Relaxed structures from a DFT study of an adlayer of HCOO on Cu(111)

They can include metastable forms and reference structures, such as a clean host or a free molecule. Learned potentials proposed many of the starting structures, and made any amorphous part.

A slab (CCu64HO2), relaxed in rev-vdW-DF2 with the first 32 atoms held:
68
Lattice="10.2041 0 0 -5.102 8.837 0 0 0 22.5" pbc="T T F"
Cu 1.276 0.736 6
Cu 3.826 0.736 6
Cu 6.378 0.736 6
Cu 8.929 0.736 6
Cu 0 2.946 6
Cu 2.551 2.946 6
Cu 5.102 2.946 6
Cu 7.653 2.946 6
Cu -1.276 5.155 6
Cu 1.275 5.155 6
Cu 3.826 5.155 6
Cu 6.378 5.155 6
Cu -2.551 7.364 6
Cu 0 7.364 6
Cu 2.551 7.364 6
Cu 5.102 7.364 6
Cu 0 0 8.083
Cu 2.551 0 8.083
Cu 5.102 0 8.083
Cu 7.653 0 8.083
Cu -1.276 2.209 8.083
Cu 1.275 2.209 8.083
Cu 3.826 2.209 8.083
Cu 6.378 2.209 8.083
Cu -2.551 4.418 8.083
Cu 0 4.418 8.083
Cu 2.551 4.418 8.083
Cu 5.102 4.418 8.083
Cu -3.827 6.628 8.083
Cu -1.276 6.628 8.083
Cu 1.276 6.628 8.083
Cu 3.826 6.628 8.083
Cu -0.029 1.492 10.139
Cu 7.622 1.488 10.137
Cu -1.304 3.699 10.138
Cu 1.242 3.696 10.135
Cu 3.796 3.695 10.144
Cu 6.349 3.696 10.141
Cu -2.578 5.908 10.14
Cu 2.52 5.907 10.144
Cu 5.072 5.907 10.145
Cu -3.854 8.119 10.138
Cu 3.795 8.119 10.14
Cu 2.54 1.474 10.175
Cu 5.054 1.479 10.17
Cu -0.034 5.932 10.176
Cu -1.292 8.125 10.193
Cu 1.228 8.108 10.169
Cu 1.211 0.753 12.188
Cu 6.373 0.774 12.17
Cu 8.894 0.757 12.202
Cu -0.039 2.964 12.199
Cu 2.505 2.985 12.188
Cu 5.074 2.988 12.189
Cu 7.619 2.966 12.203
Cu -1.327 5.151 12.188
Cu 1.252 5.154 12.188
Cu 3.794 5.175 12.205
Cu 6.337 5.17 12.206
Cu -2.625 7.361 12.169
Cu 2.541 7.378 12.188
Cu 5.061 7.381 12.205
Cu 3.78 0.776 12.309
Cu -0.022 7.361 12.31
O 3.825 0.617 14.3
O -0.103 7.508 14.3
C -0.695 8.479 14.856
H -0.704 8.473 15.965

A slab (CCu64HO2), relaxed in rev-vdW-DF2 with the first 32 atoms held:
68
Lattice="10.2041 0 0 -5.102 8.837 0 0 0 22.5" pbc="T T F"
Cu 1.276 0.736 6
Cu 3.826 0.736 6
Cu 6.378 0.736 6
Cu 8.929 0.736 6
Cu 0 2.946 6
Cu 2.551 2.946 6
Cu 5.102 2.946 6
Cu 7.653 2.946 6
Cu -1.276 5.155 6
Cu 1.275 5.155 6
Cu 3.826 5.155 6
Cu 6.378 5.155 6
Cu -2.551 7.364 6
Cu 0 7.364 6
Cu 2.551 7.364 6
Cu 5.102 7.364 6
Cu 0 0 8.083
Cu 2.551 0 8.083
Cu 5.102 0 8.083
Cu 7.653 0 8.083
Cu -1.276 2.209 8.083
Cu 1.275 2.209 8.083
Cu 3.826 2.209 8.083
Cu 6.378 2.209 8.083
Cu -2.551 4.418 8.083
Cu 0 4.418 8.083
Cu 2.551 4.418 8.083
Cu 5.102 4.418 8.083
Cu -3.827 6.628 8.083
Cu -1.276 6.628 8.083
Cu 1.276 6.628 8.083
Cu 3.826 6.628 8.083
Cu -0.032 1.49 10.14
Cu 2.522 1.491 10.145
Cu 5.075 1.49 10.141
Cu 7.623 1.492 10.136
Cu 1.246 3.701 10.144
Cu 3.799 3.702 10.144
Cu 2.521 5.913 10.135
Cu -3.857 8.115 10.139
Cu -1.304 8.115 10.14
Cu 1.246 8.116 10.138
Cu 3.796 8.116 10.139
Cu -1.306 3.719 10.169
Cu 6.347 3.72 10.17
Cu -2.581 5.894 10.194
Cu -0.053 5.9 10.177
Cu 5.095 5.9 10.175
Cu 1.239 0.763 12.205
Cu 3.792 0.764 12.206
Cu 6.343 0.755 12.202
Cu 8.892 0.756 12.202
Cu -0.018 2.947 12.188
Cu 5.05 2.948 12.189
Cu 7.618 2.929 12.169
Cu 2.517 2.963 12.205
Cu 1.264 5.176 12.188
Cu 3.768 5.175 12.188
Cu -2.586 7.429 12.17
Cu -0.023 7.41 12.189
Cu 2.515 7.389 12.199
Cu 5.055 7.411 12.189
Cu -1.284 5.175 12.311
Cu 6.32 5.174 12.31
O -1.452 5.158 14.301
O 6.48 5.201 14.301
C -2.588 5.179 14.857
H -2.588 5.178 15.966

A slab (C2Cu64H2O4), relaxed in rev-vdW-DF2 with the first 32 atoms held:
72
Lattice="10.2041 0 0 -5.102 8.837 0 0 0 22.5" pbc="T T F"
Cu 1.276 0.736 6
Cu 3.826 0.736 6
Cu 6.378 0.736 6
Cu 8.929 0.736 6
Cu 0 2.946 6
Cu 2.551 2.946 6
Cu 5.102 2.946 6
Cu 7.653 2.946 6
Cu -1.276 5.155 6
Cu 1.275 5.155 6
Cu 3.826 5.155 6
Cu 6.378 5.155 6
Cu -2.551 7.364 6
Cu 0 7.364 6
Cu 2.551 7.364 6
Cu 5.102 7.364 6
Cu 0 0 8.083
Cu 2.551 0 8.083
Cu 5.102 0 8.083
Cu 7.653 0 8.083
Cu -1.276 2.209 8.083
Cu 1.275 2.209 8.083
Cu 3.826 2.209 8.083
Cu 6.378 2.209 8.083
Cu -2.551 4.418 8.083
Cu 0 4.418 8.083
Cu 2.551 4.418 8.083
Cu 5.102 4.418 8.083
Cu -3.827 6.628 8.083
Cu -1.276 6.628 8.083
Cu 1.276 6.628 8.083
Cu 3.826 6.628 8.083
Cu -0.019 1.486 10.132
Cu 7.624 1.485 10.127
Cu -1.3 3.702 10.133
Cu 1.247 3.695 10.132
Cu 3.801 3.691 10.135
Cu 6.354 3.698 10.128
Cu 2.526 5.907 10.136
Cu 1.229 8.113 10.146
Cu 2.548 1.469 10.169
Cu 5.058 1.475 10.155
Cu -2.574 5.927 10.163
Cu -0.029 5.937 10.174
Cu 5.076 5.927 10.164
Cu -3.847 8.1 10.189
Cu -1.315 8.113 10.244
Cu 3.822 8.112 10.159
Cu 1.229 0.788 12.166
Cu 6.384 0.779 12.152
Cu 8.892 0.785 12.177
Cu -0.031 2.966 12.198
Cu 2.511 2.983 12.187
Cu 5.081 2.985 12.177
Cu 7.626 2.965 12.194
Cu -1.297 5.135 12.179
Cu 1.257 5.147 12.185
Cu 6.341 5.13 12.166
Cu 3.783 5.152 12.184
Cu 2.522 7.373 12.154
Cu 3.803 0.796 12.303
Cu -2.61 7.342 12.302
Cu 0.009 7.361 12.296
Cu 5.028 7.383 12.29
O 4.049 0.74 14.281
O -2.842 7.164 14.289
O 5.108 7.428 14.286
O 0.15 7.649 14.255
C -3.971 7.285 14.845
C -0.433 8.617 14.823
H -0.384 8.631 15.93
H -3.977 7.259 15.954

A slab (C2Cu64H2O4), relaxed in rev-vdW-DF2 with the first 32 atoms held:
72
Lattice="10.2041 0 0 -5.102 8.837 0 0 0 22.5" pbc="T T F"
Cu 1.276 0.736 6
Cu 3.826 0.736 6
Cu 6.378 0.736 6
Cu 8.929 0.736 6
Cu 0 2.946 6
Cu 2.551 2.946 6
Cu 5.102 2.946 6
Cu 7.653 2.946 6
Cu -1.276 5.155 6
Cu 1.275 5.155 6
Cu 3.826 5.155 6
Cu 6.378 5.155 6
Cu -2.551 7.364 6
Cu 0 7.364 6
Cu 2.551 7.364 6
Cu 5.102 7.364 6
Cu 0 0 8.083
Cu 2.551 0 8.083
Cu 5.102 0 8.083
Cu 7.653 0 8.083
Cu -1.276 2.209 8.083
Cu 1.275 2.209 8.083
Cu 3.826 2.209 8.083
Cu 6.378 2.209 8.083
Cu -2.551 4.418 8.083
Cu 0 4.418 8.083
Cu 2.551 4.418 8.083
Cu 5.102 4.418 8.083
Cu -3.827 6.628 8.083
Cu -1.276 6.628 8.083
Cu 1.276 6.628 8.083
Cu 3.826 6.628 8.083
Cu -0.021 1.49 10.131
Cu 7.626 1.487 10.132
Cu -1.297 3.704 10.136
Cu 1.242 3.715 10.147
Cu 6.354 3.698 10.135
Cu -2.571 5.911 10.129
Cu -3.849 8.112 10.13
Cu 3.8 8.112 10.134
Cu 2.543 1.472 10.157
Cu 5.057 1.478 10.16
Cu 3.799 3.714 10.162
Cu -0.006 5.924 10.213
Cu 2.521 5.887 10.191
Cu 5.052 5.896 10.174
Cu -1.285 8.118 10.187
Cu 1.233 8.104 10.161
Cu 2.508 2.947 12.14
Cu 1.219 0.75 12.18
Cu 6.38 0.778 12.165
Cu 8.899 0.759 12.199
Cu -0.056 2.937 12.176
Cu 5.099 2.972 12.169
Cu 7.626 2.962 12.2
Cu -1.337 5.155 12.181
Cu 6.369 5.169 12.187
Cu -2.613 7.364 12.165
Cu 2.546 7.412 12.162
Cu 5.081 7.405 12.186
Cu 3.782 0.781 12.294
Cu 1.238 5.134 12.289
Cu 3.83 5.179 12.311
Cu -0.024 7.391 12.311
O 3.818 0.683 14.29
O 1.396 4.92 14.261
O 3.652 5.176 14.3
O -0.045 7.616 14.296
C 2.515 5.028 14.837
C -0.659 8.572 14.849
H 2.501 4.986 15.945
H -0.647 8.583 15.958

A slab (C2Cu64H2O4), relaxed in rev-vdW-DF2 with the first 32 atoms held:
72
Lattice="10.2041 0 0 -5.102 8.837 0 0 0 22.5" pbc="T T F"
Cu 1.276 0.736 6
Cu 3.826 0.736 6
Cu 6.378 0.736 6
Cu 8.929 0.736 6
Cu 0 2.946 6
Cu 2.551 2.946 6
Cu 5.102 2.946 6
Cu 7.653 2.946 6
Cu -1.276 5.155 6
Cu 1.275 5.155 6
Cu 3.826 5.155 6
Cu 6.378 5.155 6
Cu -2.551 7.364 6
Cu 0 7.364 6
Cu 2.551 7.364 6
Cu 5.102 7.364 6
Cu 0 0 8.083
Cu 2.551 0 8.083
Cu 5.102 0 8.083
Cu 7.653 0 8.083
Cu -1.276 2.209 8.083
Cu 1.275 2.209 8.083
Cu 3.826 2.209 8.083
Cu 6.378 2.209 8.083
Cu -2.551 4.418 8.083
Cu 0 4.418 8.083
Cu 2.551 4.418 8.083
Cu 5.102 4.418 8.083
Cu -3.827 6.628 8.083
Cu -1.276 6.628 8.083
Cu 1.276 6.628 8.083
Cu 3.826 6.628 8.083
Cu -0.025 1.491 10.133
Cu 7.62 1.488 10.135
Cu -1.303 3.7 10.131
Cu -2.576 5.904 10.124
Cu -0.022 5.905 10.128
Cu -3.845 8.114 10.129
Cu 1.244 8.118 10.132
Cu 3.798 8.109 10.137
Cu 2.539 1.496 10.18
Cu 5.053 1.511 10.214
Cu 1.274 3.68 10.169
Cu 3.792 3.693 10.245
Cu 6.329 3.685 10.153
Cu 2.545 5.889 10.17
Cu 5.06 5.892 10.153
Cu -1.3 8.142 10.16
Cu 6.389 5.194 12.15
Cu 1.197 0.724 12.154
Cu 6.375 0.736 12.182
Cu 8.892 0.751 12.198
Cu -0.066 2.959 12.182
Cu 7.653 2.958 12.177
Cu -1.302 5.174 12.19
Cu 1.22 5.181 12.18
Cu -2.593 7.358 12.173
Cu -0.017 7.357 12.178
Cu 2.51 7.405 12.183
Cu 5.075 7.402 12.175
Cu 3.799 0.706 12.286
Cu 2.468 2.941 12.304
Cu 5.127 2.977 12.309
Cu 3.791 5.22 12.291
O 3.544 0.683 14.261
O 2.313 2.592 14.274
O 5.285 3.337 14.276
O 4.053 5.246 14.265
C 2.886 1.604 14.821
C 4.715 4.326 14.824
H 2.796 1.537 15.924
H 4.814 4.397 15.926

A slab (C2Cu64H2O4), relaxed in rev-vdW-DF2 with the first 32 atoms held:
72
Lattice="10.2041 0 0 -5.102 8.837 0 0 0 22.5" pbc="T T F"
Cu 1.276 0.736 6
Cu 3.826 0.736 6
Cu 6.378 0.736 6
Cu 8.929 0.736 6
Cu 0 2.946 6
Cu 2.551 2.946 6
Cu 5.102 2.946 6
Cu 7.653 2.946 6
Cu -1.276 5.155 6
Cu 1.275 5.155 6
Cu 3.826 5.155 6
Cu 6.378 5.155 6
Cu -2.551 7.364 6
Cu 0 7.364 6
Cu 2.551 7.364 6
Cu 5.102 7.364 6
Cu 0 0 8.083
Cu 2.551 0 8.083
Cu 5.102 0 8.083
Cu 7.653 0 8.083
Cu -1.276 2.209 8.083
Cu 1.275 2.209 8.083
Cu 3.826 2.209 8.083
Cu 6.378 2.209 8.083
Cu -2.551 4.418 8.083
Cu 0 4.418 8.083
Cu 2.551 4.418 8.083
Cu 5.102 4.418 8.083
Cu -3.827 6.628 8.083
Cu -1.276 6.628 8.083
Cu 1.276 6.628 8.083
Cu 3.826 6.628 8.083
Cu -0.022 1.487 10.131
Cu 7.626 1.486 10.134
Cu -1.301 3.698 10.135
Cu 6.347 3.694 10.134
Cu -2.576 5.909 10.131
Cu -0.025 5.905 10.127
Cu -3.851 8.114 10.128
Cu 2.541 1.497 10.182
Cu 5.056 1.479 10.154
Cu 1.269 3.681 10.164
Cu 3.777 3.71 10.205
Cu 2.539 5.909 10.191
Cu 5.061 5.893 10.158
Cu -1.304 8.144 10.166
Cu 1.267 8.098 10.169
Cu 3.781 8.102 10.167
Cu 1.212 0.73 12.16
Cu 6.365 0.769 12.168
Cu 8.9 0.77 12.185
Cu -0.066 2.956 12.185
Cu 5.113 2.961 12.162
Cu 7.628 2.963 12.2
Cu -1.312 5.167 12.197
Cu 1.203 5.165 12.159
Cu 6.381 5.165 12.182
Cu -2.592 7.362 12.182
Cu -0.047 7.354 12.17
Cu 5.099 7.394 12.165
Cu 3.816 0.728 12.302
Cu 2.489 2.954 12.292
Cu 3.83 5.176 12.294
Cu 2.509 7.4 12.31
O 3.776 0.902 14.29
O 2.423 2.727 14.273
O 3.882 5.395 14.276
O 2.529 7.22 14.297
C 3.091 1.815 14.838
C 3.21 6.304 14.843
H 3.074 1.812 15.947
H 3.223 6.301 15.952

A slab (C3Cu64H3O6), relaxed in rev-vdW-DF2 with the first 32 atoms held:
76
Lattice="10.2041 0 0 -5.102 8.837 0 0 0 22.5" pbc="T T F"
Cu 1.276 0.736 6
Cu 3.826 0.736 6
Cu 6.378 0.736 6
Cu 8.929 0.736 6
Cu 0 2.946 6
Cu 2.551 2.946 6
Cu 5.102 2.946 6
Cu 7.653 2.946 6
Cu -1.276 5.155 6
Cu 1.275 5.155 6
Cu 3.826 5.155 6
Cu 6.378 5.155 6
Cu -2.551 7.364 6
Cu 0 7.364 6
Cu 2.551 7.364 6
Cu 5.102 7.364 6
Cu 0 0 8.083
Cu 2.551 0 8.083
Cu 5.102 0 8.083
Cu 7.653 0 8.083
Cu -1.276 2.209 8.083
Cu 1.275 2.209 8.083
Cu 3.826 2.209 8.083
Cu 6.378 2.209 8.083
Cu -2.551 4.418 8.083
Cu 0 4.418 8.083
Cu 2.551 4.418 8.083
Cu 5.102 4.418 8.083
Cu -3.827 6.628 8.083
Cu -1.276 6.628 8.083
Cu 1.276 6.628 8.083
Cu 3.826 6.628 8.083
Cu -0.036 1.472 10.143
Cu -1.296 3.691 10.126
Cu 1.275 3.676 10.147
Cu 6.349 3.69 10.121
Cu -2.571 5.906 10.129
Cu -0.028 5.92 10.141
Cu -3.861 8.109 10.139
Cu 2.548 1.488 10.171
Cu 5.07 1.474 10.156
Cu 7.653 1.465 10.164
Cu 3.789 3.688 10.155
Cu 2.533 5.923 10.156
Cu 5.081 5.936 10.167
Cu -1.276 8.134 10.197
Cu 1.257 8.091 10.189
Cu 3.793 8.11 10.243
Cu 1.256 0.751 12.12
Cu 1.235 5.143 12.131
Cu 6.359 0.769 12.162
Cu -0.043 2.98 12.154
Cu 5.103 2.977 12.163
Cu 7.615 2.977 12.179
Cu -1.324 5.138 12.173
Cu 6.363 5.146 12.18
Cu 3.819 5.159 12.163
Cu -2.581 7.349 12.15
Cu 3.81 0.758 12.304
Cu 8.909 0.793 12.302
Cu 2.513 2.984 12.291
Cu -0.049 7.337 12.273
Cu 2.511 7.347 12.306
Cu 5.118 7.357 12.301
O 0.025 7.079 14.245
O 9.185 0.77 14.275
O 3.736 0.945 14.291
O 2.49 2.845 14.288
O 2.291 7.182 14.291
O 5.292 7.683 14.259
C 3.109 1.892 14.846
C 1.148 7.085 14.824
C 4.709 8.654 14.822
H 1.129 6.988 15.928
H 4.764 8.678 15.929
H 3.1 1.887 15.955

A slab (C3Cu64H3O6), relaxed in rev-vdW-DF2 with the first 32 atoms held:
76
Lattice="10.2041 0 0 -5.102 8.837 0 0 0 22.5" pbc="T T F"
Cu 1.276 0.736 6
Cu 3.826 0.736 6
Cu 6.378 0.736 6
Cu 8.929 0.736 6
Cu 0 2.946 6
Cu 2.551 2.946 6
Cu 5.102 2.946 6
Cu 7.653 2.946 6
Cu -1.276 5.155 6
Cu 1.275 5.155 6
Cu 3.826 5.155 6
Cu 6.378 5.155 6
Cu -2.551 7.364 6
Cu 0 7.364 6
Cu 2.551 7.364 6
Cu 5.102 7.364 6
Cu 0 0 8.083
Cu 2.551 0 8.083
Cu 5.102 0 8.083
Cu 7.653 0 8.083
Cu -1.276 2.209 8.083
Cu 1.275 2.209 8.083
Cu 3.826 2.209 8.083
Cu 6.378 2.209 8.083
Cu -2.551 4.418 8.083
Cu 0 4.418 8.083
Cu 2.551 4.418 8.083
Cu 5.102 4.418 8.083
Cu -3.827 6.628 8.083
Cu -1.276 6.628 8.083
Cu 1.276 6.628 8.083
Cu 3.826 6.628 8.083
Cu 2.51 1.479 10.143
Cu 5.101 1.475 10.142
Cu -1.297 3.692 10.124
Cu 1.258 3.708 10.138
Cu 3.801 3.718 10.136
Cu 6.355 3.695 10.128
Cu -2.577 5.908 10.123
Cu -1.292 8.107 10.127
Cu -0.023 1.463 10.168
Cu 7.637 1.466 10.201
Cu 0.011 5.891 10.165
Cu 2.527 5.918 10.238
Cu 5.05 5.899 10.167
Cu -3.855 8.128 10.156
Cu 1.271 8.117 10.18
Cu 3.783 8.127 10.21
Cu 3.804 0.739 12.145
Cu 2.541 2.941 12.123
Cu -0.046 2.985 12.126
Cu 5.085 2.969 12.145
Cu 7.62 3.007 12.174
Cu -1.327 5.173 12.18
Cu 6.373 5.177 12.18
Cu -2.566 7.358 12.178
Cu -0.063 7.361 12.16
Cu 5.103 7.366 12.171
Cu 1.294 0.741 12.281
Cu 6.318 0.784 12.271
Cu 8.938 0.791 12.303
Cu 1.217 5.136 12.296
Cu 3.838 5.15 12.3
Cu 2.516 7.399 12.306
O 6.172 0.621 14.243
O 1.242 0.891 14.276
O 9.189 1.125 14.278
O 1.388 4.747 14.254
O 3.659 4.855 14.261
O 2.325 7.568 14.287
C 0.119 1.063 14.832
C 2.525 4.761 14.812
C 1.69 8.52 14.822
H 0.132 1.174 15.936
H 2.527 4.665 15.916
H 1.664 8.53 15.93

A slab (C3Cu64H3O6), relaxed in rev-vdW-DF2 with the first 32 atoms held:
76
Lattice="10.2041 0 0 -5.102 8.837 0 0 0 22.5" pbc="T T F"
Cu 1.276 0.736 6
Cu 3.826 0.736 6
Cu 6.378 0.736 6
Cu 8.929 0.736 6
Cu 0 2.946 6
Cu 2.551 2.946 6
Cu 5.102 2.946 6
Cu 7.653 2.946 6
Cu -1.276 5.155 6
Cu 1.275 5.155 6
Cu 3.826 5.155 6
Cu 6.378 5.155 6
Cu -2.551 7.364 6
Cu 0 7.364 6
Cu 2.551 7.364 6
Cu 5.102 7.364 6
Cu 0 0 8.083
Cu 2.551 0 8.083
Cu 5.102 0 8.083
Cu 7.653 0 8.083
Cu -1.276 2.209 8.083
Cu 1.275 2.209 8.083
Cu 3.826 2.209 8.083
Cu 6.378 2.209 8.083
Cu -2.551 4.418 8.083
Cu 0 4.418 8.083
Cu 2.551 4.418 8.083
Cu 5.102 4.418 8.083
Cu -3.827 6.628 8.083
Cu -1.276 6.628 8.083
Cu 1.276 6.628 8.083
Cu 3.826 6.628 8.083
Cu 5.054 1.472 10.14
Cu 7.652 1.471 10.144
Cu -1.296 3.696 10.121
Cu 1.256 3.686 10.122
Cu 3.805 3.686 10.126
Cu 6.355 3.692 10.117
Cu -2.572 5.931 10.149
Cu 2.535 5.907 10.129
Cu 5.081 5.929 10.147
Cu 1.24 8.109 10.143
Cu -0.011 1.468 10.172
Cu 2.527 1.455 10.209
Cu -0.022 5.936 10.167
Cu -3.847 8.12 10.242
Cu -1.309 8.111 10.241
Cu 3.833 8.129 10.195
Cu 6.36 0.771 12.127
Cu -0.023 3.011 12.144
Cu 6.349 5.119 12.143
Cu 2.534 2.999 12.176
Cu 5.085 2.98 12.166
Cu 7.618 2.983 12.163
Cu -1.291 5.14 12.166
Cu 3.788 5.14 12.174
Cu 1.27 5.15 12.177
Cu 2.525 7.353 12.152
Cu 1.24 0.801 12.303
Cu 3.833 0.784 12.299
Cu 8.866 0.772 12.269
Cu -2.578 7.326 12.296
Cu 0.024 7.348 12.289
Cu 5.048 7.321 12.289
O 8.931 1.064 14.24
O 0.192 7.619 14.247
O 4.128 0.732 14.263
O 0.999 1.094 14.27
O -2.769 7.013 14.261
O 5.165 7.037 14.268
C -0.145 1.134 14.809
C -3.902 6.969 14.819
C -0.366 8.606 14.81
H -0.162 1.248 15.911
H -3.899 6.851 15.922
H -0.302 8.634 15.916

A slab (C3Cu64H3O6), relaxed in rev-vdW-DF2 with the first 32 atoms held:
76
Lattice="10.2041 0 0 -5.102 8.837 0 0 0 22.5" pbc="T T F"
Cu 1.276 0.736 6
Cu 3.826 0.736 6
Cu 6.378 0.736 6
Cu 8.929 0.736 6
Cu 0 2.946 6
Cu 2.551 2.946 6
Cu 5.102 2.946 6
Cu 7.653 2.946 6
Cu -1.276 5.155 6
Cu 1.275 5.155 6
Cu 3.826 5.155 6
Cu 6.378 5.155 6
Cu -2.551 7.364 6
Cu 0 7.364 6
Cu 2.551 7.364 6
Cu 5.102 7.364 6
Cu 0 0 8.083
Cu 2.551 0 8.083
Cu 5.102 0 8.083
Cu 7.653 0 8.083
Cu -1.276 2.209 8.083
Cu 1.275 2.209 8.083
Cu 3.826 2.209 8.083
Cu 6.378 2.209 8.083
Cu -2.551 4.418 8.083
Cu 0 4.418 8.083
Cu 2.551 4.418 8.083
Cu 5.102 4.418 8.083
Cu -3.827 6.628 8.083
Cu -1.276 6.628 8.083
Cu 1.276 6.628 8.083
Cu 3.826 6.628 8.083
Cu 1.246 3.688 10.131
Cu 3.807 3.692 10.121
Cu 6.371 3.679 10.145
Cu -2.56 5.892 10.146
Cu 2.527 5.912 10.125
Cu 5.074 5.929 10.149
Cu -1.29 8.118 10.126
Cu 1.269 8.135 10.14
Cu -0.035 1.462 10.21
Cu 2.503 1.479 10.156
Cu 5.106 1.478 10.155
Cu 7.638 1.497 10.234
Cu -1.315 3.697 10.185
Cu -0.038 5.888 10.158
Cu -3.863 8.122 10.168
Cu 3.824 8.132 10.199
Cu 6.332 5.165 12.125
Cu -2.533 7.38 12.126
Cu 3.801 0.756 12.155
Cu 0.008 2.98 12.168
Cu 2.535 2.984 12.179
Cu 5.041 2.97 12.163
Cu 1.275 5.167 12.182
Cu 3.787 5.152 12.174
Cu 2.524 7.334 12.159
Cu -0.01 7.379 12.151
Cu 6.308 0.731 12.271
Cu 1.292 0.765 12.292
Cu 8.889 0.752 12.316
Cu 7.612 3.012 12.295
Cu -1.263 5.203 12.29
Cu 5.104 7.334 12.286
O 6.36 0.559 14.247
O 5.52 7.301 14.243
O 1.416 0.505 14.258
O 8.626 0.658 14.293
O 7.445 3.388 14.267
O -1.448 5.237 14.28
C 7.483 0.606 14.828
C -2.158 4.347 14.829
C -4.156 8.305 14.806
H 7.459 0.588 15.935
H -2.27 4.417 15.931
H -4.084 8.263 15.911

A slab (C4Cu64H4O8), relaxed in rev-vdW-DF2 with the first 32 atoms held:
80
Lattice="10.2041 0 0 -5.102 8.837 0 0 0 22.5" pbc="T T F"
Cu 1.276 0.736 6
Cu 3.826 0.736 6
Cu 6.378 0.736 6
Cu 8.929 0.736 6
Cu 0 2.946 6
Cu 2.551 2.946 6
Cu 5.102 2.946 6
Cu 7.653 2.946 6
Cu -1.276 5.155 6
Cu 1.275 5.155 6
Cu 3.826 5.155 6
Cu 6.378 5.155 6
Cu -2.551 7.364 6
Cu 0 7.364 6
Cu 2.551 7.364 6
Cu 5.102 7.364 6
Cu 0 0 8.083
Cu 2.551 0 8.083
Cu 5.102 0 8.083
Cu 7.653 0 8.083
Cu -1.276 2.209 8.083
Cu 1.275 2.209 8.083
Cu 3.826 2.209 8.083
Cu 6.378 2.209 8.083
Cu -2.551 4.418 8.083
Cu 0 4.418 8.083
Cu 2.551 4.418 8.083
Cu 5.102 4.418 8.083
Cu -3.827 6.628 8.083
Cu -1.276 6.628 8.083
Cu 1.276 6.628 8.083
Cu 3.826 6.628 8.083
Cu 5.062 1.484 10.137
Cu 7.662 1.475 10.14
Cu -1.284 3.708 10.137
Cu 1.272 3.677 10.138
Cu 6.357 3.712 10.146
Cu 2.553 5.895 10.134
Cu -3.83 8.121 10.139
Cu 1.241 8.1 10.142
Cu 3.814 8.127 10.148
Cu -0.005 1.459 10.175
Cu 3.787 3.698 10.181
Cu -2.572 5.885 10.174
Cu -0.05 5.923 10.185
Cu 5.089 5.877 10.193
Cu -1.279 8.131 10.181
Cu 2.531 1.483 10.255
Cu 6.374 0.77 12.124
Cu -0.019 2.947 12.132
Cu 7.627 2.947 12.132
Cu 5.102 2.967 12.146
Cu 1.262 5.172 12.114
Cu -2.557 7.367 12.138
Cu 2.541 7.388 12.139
Cu 5.088 7.379 12.139
Cu 1.254 0.705 12.294
Cu 3.852 0.762 12.296
Cu 8.882 0.755 12.295
Cu 2.512 2.978 12.294
Cu -1.269 5.131 12.272
Cu 3.799 5.197 12.283
Cu 6.367 5.168 12.308
Cu 0.016 7.372 12.287
O 2.321 3.283 14.25
O -1.378 4.871 14.245
O 1.044 0.408 14.256
O 4.168 0.754 14.266
O 9.013 0.815 14.291
O 3.509 5.218 14.253
O 6.575 5.171 14.298
O 0.086 7.561 14.27
C -0.067 0.589 14.83
C 2.856 4.286 14.805
C -2.495 4.992 14.827
C -0.378 8.602 14.822
H -0.058 0.539 15.937
H 2.734 4.358 15.904
H -2.476 4.932 15.934
H -0.282 8.652 15.925

A slab (C4Cu64H4O8), relaxed in rev-vdW-DF2 with the first 32 atoms held:
80
Lattice="10.2041 0 0 -5.102 8.837 0 0 0 22.5" pbc="T T F"
Cu 1.276 0.736 6
Cu 3.826 0.736 6
Cu 6.378 0.736 6
Cu 8.929 0.736 6
Cu 0 2.946 6
Cu 2.551 2.946 6
Cu 5.102 2.946 6
Cu 7.653 2.946 6
Cu -1.276 5.155 6
Cu 1.275 5.155 6
Cu 3.826 5.155 6
Cu 6.378 5.155 6
Cu -2.551 7.364 6
Cu 0 7.364 6
Cu 2.551 7.364 6
Cu 5.102 7.364 6
Cu 0 0 8.083
Cu 2.551 0 8.083
Cu 5.102 0 8.083
Cu 7.653 0 8.083
Cu -1.276 2.209 8.083
Cu 1.275 2.209 8.083
Cu 3.826 2.209 8.083
Cu 6.378 2.209 8.083
Cu -2.551 4.418 8.083
Cu 0 4.418 8.083
Cu 2.551 4.418 8.083
Cu 5.102 4.418 8.083
Cu -3.827 6.628 8.083
Cu -1.276 6.628 8.083
Cu 1.276 6.628 8.083
Cu 3.826 6.628 8.083
Cu -0.032 1.469 10.141
Cu 2.557 1.472 10.143
Cu 5.077 1.472 10.145
Cu 1.255 3.714 10.128
Cu 3.81 3.712 10.141
Cu -2.578 5.899 10.133
Cu -3.849 8.105 10.116
Cu 7.649 1.495 10.19
Cu -1.308 3.683 10.15
Cu 6.378 3.701 10.171
Cu 0.004 5.914 10.187
Cu 2.538 5.912 10.236
Cu 5.073 5.871 10.195
Cu -1.27 8.115 10.162
Cu 1.26 8.085 10.191
Cu 3.779 8.114 10.165
Cu 1.271 0.746 12.148
Cu 6.346 0.756 12.147
Cu -0.016 2.947 12.14
Cu 2.517 2.936 12.122
Cu 5.083 2.948 12.133
Cu -1.304 5.153 12.133
Cu -2.592 7.394 12.128
Cu 5.102 7.387 12.136
Cu 3.801 0.779 12.289
Cu 8.955 0.756 12.263
Cu 7.63 2.953 12.305
Cu 1.231 5.122 12.273
Cu 3.824 5.134 12.298
Cu 6.387 5.198 12.267
Cu -0.061 7.368 12.282
Cu 2.537 7.4 12.305
O 9.14 0.568 14.238
O 1.353 4.814 14.23
O 6.663 5.237 14.241
O -0.432 7.393 14.245
O 3.854 0.675 14.287
O 7.411 3.094 14.291
O 3.625 4.789 14.252
O 2.61 7.645 14.288
C 7.034 4.178 14.823
C 2.482 4.757 14.795
C -0.867 8.428 14.822
C 3.349 8.521 14.821
H 7.033 4.203 15.932
H 2.47 4.654 15.899
H -0.924 8.384 15.928
H 3.399 8.513 15.929
